Relaxed structures: Mg3Cu3As4

One point defect at a time was put into Mg3Cu3As4: Mg vacancy; Mg-on-Cu antisite; Mg interstitial. The perfect cell has 40 atoms. Its lattice was held, and the atoms relaxed.

Mg3Cu3As4 (P-43m), relaxed in PBE (VASP):
{"group": "P-43m", "cell": {"a": 5.887}, "sites": [["As", "4e", 0.2833, 0.2833, 0.7167], ["Cu", "3c", 0, 0.5, 0.5], ["Mg", "3d", 0, 0, 0.5]]}

A neutral Mg vacancy in Mg3Cu3As4 (P-43m), 40-atom cell, relaxed in PBE (VASP):
{"group": "C2", "cell": {"a": 16.651, "b": 11.774, "c": 11.774, "beta": 135.0}, "sites": [["As", "4c", 0.0767, 0.3396, 0.1534], ["As", "4c", 0.1199, 0.3725, 0.7427], ["As", "4c", 0.1239, 0.8722, 0.7447], ["As", "4c", 0.1455, 0.1458, 0.4971], ["As", "4c", 0.1479, 0.6455, 0.5028], ["As", "4c", 0.1505, 0.8485, 0.301], ["As", "4c", 0.1596, 0.6449, 0.0001], ["As", "4c", 0.1761, 0.1557, 0], ["Cu", "4c", 0.0049, 0.2492, 0.7569], ["Cu", "4c", 0.0059, 0.7504, 0.7551], ["Cu", "4c", 0.2338, 0.0112, 0.4673], ["Cu", "4c", 0.2475, 0.4707, 0.9994], ["Cu", "4c", 0.2479, 0.249, 0.2431], ["Cu", "4c", 0.2491, 0.2506, 0.755], ["Mg", "2a", 0, 0.7822, 0], ["Mg", "2b", 0, 0.2254, 0.5], ["Mg", "2b", 0, 0.727, 0.5], ["Mg", "4c", 0.007, 0.0039, 0.7694], ["Mg", "4c", 0.0092, 0.4979, 0.2446], ["Mg", "4c", 0.2356, 0.4979, 0.2449], ["Mg", "4c", 0.2374, 0.0039, 0.2303]]}

A neutral Mg-on-Cu antisite in Mg3Cu3As4 (P-43m), 40-atom cell, relaxed in PBE (VASP):
40
Lattice="5.8869 5.8869 5.8869 -5.8869 5.8869 -5.8869 -5.8869 -5.8869 5.8869" pbc="T T T"
Cu -3.044 5.952 -2.96
Cu -5.821 2.946 -2.937
Mg -5.951 5.737 -2.909
As -7.626 1.819 -1.714
As -4.21 4.224 -1.614
Mg -2.914 5.964 -0.068
Mg -2.558 0.046 0.049
Cu -2.919 2.921 0.005
Mg -5.943 2.975 0.073
As -10.419 1.208 1.209
As -1.582 4.347 1.549
As -4.188 1.612 1.616
As -4.21 7.51 1.672
As -1.74 9.959 1.725
As -7.627 -1.716 1.824
As -7.734 3.933 1.963
Cu -5.821 -2.941 2.95
Cu -2.917 0.004 2.925
Mg -5.943 5.823 2.921
Mg -0.065 6.041 2.913
Mg -5.942 0.069 2.978
Cu -5.645 2.946 2.95
Mg 0.344 2.945 2.951
Cu 2.844 5.828 2.973
Cu -2.919 5.89 2.975
As -7.735 1.96 3.936
As -4.207 -1.621 4.223
As -4.188 4.28 4.283
As -1.576 1.539 4.357
As 1.355 4.686 4.687
Mg -5.952 -2.904 5.741
Mg -5.942 2.918 5.827
Cu 2.843 2.969 5.831
Mg -2.558 5.846 5.85
Cu -2.917 2.971 5.892
Cu -3.043 -2.964 5.954
Mg -2.922 -0.073 5.969
Mg -0.065 2.917 6.046
As -4.207 1.672 7.516
As -1.739 1.723 9.964

A neutral Mg interstitial in Mg3Cu3As4 (P-43m), 40-atom cell, relaxed in PBE (VASP):
{"group": "I-42m", "cell": {"a": 11.774, "c": 11.774}, "sites": [["As", "8i", 0.1293, 0.1293, 0.3719], ["As", "8i", 0.1355, 0.1355, 0.8867], ["As", "16j", 0.1493, 0.3504, 0.5984], ["Cu", "8f", 0, 0.2474, 0], ["Cu", "8g", 0, 0.2471, 0.5], ["Cu", "8i", 0.2481, 0.2481, 0.7545], ["Mg", "2b", 0, 0, 0.5], ["Mg", "4c", 0, 0.5, 0], ["Mg", "4e", 0, 0, 0.2272], ["Mg", "16j", 0.0029, 0.2754, 0.7531]]}
